Relaxed crystal structures

Li2Mg3Ti6O16 (P21), relaxed in r2SCAN:
{"group": "P2_1", "cell": {"a": 8.391, "b": 8.385, "c": 8.39, "beta": 90.27}, "sites": [["Li", "2a", 0.0061, 0, 0.2517], ["Li", "2a", 0.1258, 0.6219, 0.1264], ["Mg", "2a", 0.2426, 0.7532, 0.5018], ["Mg", "2a", 0.2503, 0.2455, 0.0057], ["Mg", "2a", 0.4986, 0.9929, 0.7555], ["Ti", "2a", 0.1167, 0.8711, 0.8852], ["Ti", "2a", 0.1268, 0.1346, 0.6312], ["Ti", "2a", 0.1312, 0.3779, 0.3835], ["Ti", "2a", 0.363, 0.613, 0.8677], ["Ti", "2a", 0.3755, 0.8659, 0.1338], ["Ti", "2a", 0.3804, 0.123, 0.3841], ["O", "2a", 0.1052, 0.3713, 0.1387], ["O", "2a", 0.1108, 0.3522, 0.6085], ["O", "2a", 0.1098, 0.8859, 0.64], ["O", "2a", 0.1101, 0.6042, 0.3774], ["O", "2a", 0.1306, 0.1083, 0.8571], ["O", "2a", 0.1394, 0.1385, 0.3916], ["O", "2a", 0.1425, 0.8744, 0.1043], ["O", "2a", 0.1442, 0.6386, 0.8722], ["O", "2a", 0.3518, 0.3556, 0.358], ["O", "2a", 0.359, 0.1059, 0.6051], ["O", "2a", 0.3608, 0.89, 0.3535], ["O", "2a", 0.3608, 0.8593, 0.8878], ["O", "2a", 0.3796, 0.6425, 0.1102], ["O", "2a", 0.3886, 0.1081, 0.1378], ["O", "2a", 0.3914, 0.3935, 0.8916], ["O", "2a", 0.3956, 0.6404, 0.6408]]}

Na2Ti6O13 (C2/m), relaxed in r2SCAN:
{"group": "C2/m", "cell": {"a": 15.103, "b": 3.727, "c": 9.204, "beta": 98.97}, "sites": [["Na", "4i", 0.4618, 0, 0.2667], ["Ti", "4i", 0.1148, 0, 0.0956], ["Ti", "4i", 0.1655, 0, 0.4356], ["Ti", "4i", 0.227, 0, 0.7696], ["O", "2a", 0, 0, 0], ["O", "4i", 0.0699, 0, 0.2917], ["O", "4i", 0.1262, 0, 0.6141], ["O", "4i", 0.1625, 0, 0.9127], ["O", "4i", 0.2407, 0, 0.2464], ["O", "4i", 0.2974, 0, 0.571], ["O", "4i", 0.3557, 0, 0.8819]]}

Ca2La2MgTi3O12 (P1), relaxed in r2SCAN:
{"group": "P1", "cell": {"a": 5.471, "b": 5.535, "c": 7.757, "alpha": 89.87, "beta": 89.9, "gamma": 89.79}, "sites": [["Ca", "1a", 0, 0, 0], ["Ca", "1a", 0.496, 0.4152, 0.4827], ["La", "1a", 0.0098, 0.9339, 0.4813], ["La", "1a", 0.5153, 0.4963, 0.0036], ["Mg", "1a", 0.505, 0.9598, 0.2416], ["Ti", "1a", 0.0053, 0.4599, 0.244], ["Ti", "1a", 0.0151, 0.4632, 0.7406], ["Ti", "1a", 0.5139, 0.9675, 0.7452], ["O", "1a", 0.0736, 0.4408, 0.9878], ["O", "1a", 0.2115, 0.1801, 0.2764], ["O", "1a", 0.2186, 0.1783, 0.7038], ["O", "1a", 0.2862, 0.6606, 0.2832], ["O", "1a", 0.2864, 0.6674, 0.6991], ["O", "1a", 0.4233, 0.94, 0.981], ["O", "1a", 0.5734, 0.9784, 0.5029], ["O", "1a", 0.7216, 0.2417, 0.7828], ["O", "1a", 0.7271, 0.2529, 0.2081], ["O", "1a", 0.7921, 0.7446, 0.7837], ["O", "1a", 0.8045, 0.7418, 0.2008], ["O", "1a", 0.9239, 0.4716, 0.4962]]}

Ti3O(PO4)3 (P21/m), relaxed in r2SCAN:
{"group": "P2_1/m", "cell": {"a": 7.658, "b": 6.33, "c": 10.296, "beta": 98.06}, "sites": [["Ti", "2a", 0, 0, 0], ["Ti", "2e", 0.2105, 0.25, 0.5571], ["Ti", "2e", 0.647, 0.25, 0.8144], ["P", "2e", 0.2627, 0.25, 0.2315], ["P", "2e", 0.3007, 0.25, 0.8759], ["P", "2e", 0.7824, 0.25, 0.5198], ["O", "2e", 0.0898, 0.25, 0.1314], ["O", "2e", 0.2134, 0.25, 0.3731], ["O", "2e", 0.336, 0.25, 0.7295], ["O", "2e", 0.4924, 0.25, 0.9455], ["O", "2e", 0.665, 0.25, 0.6253], ["O", "2e", 0.8647, 0.25, 0.9005], ["O", "2e", 0.9815, 0.25, 0.5838], ["O", "4f", 0.1994, 0.0529, 0.9049], ["O", "4f", 0.247, 0.5514, 0.5642], ["O", "4f", 0.3678, 0.0538, 0.2086]]}
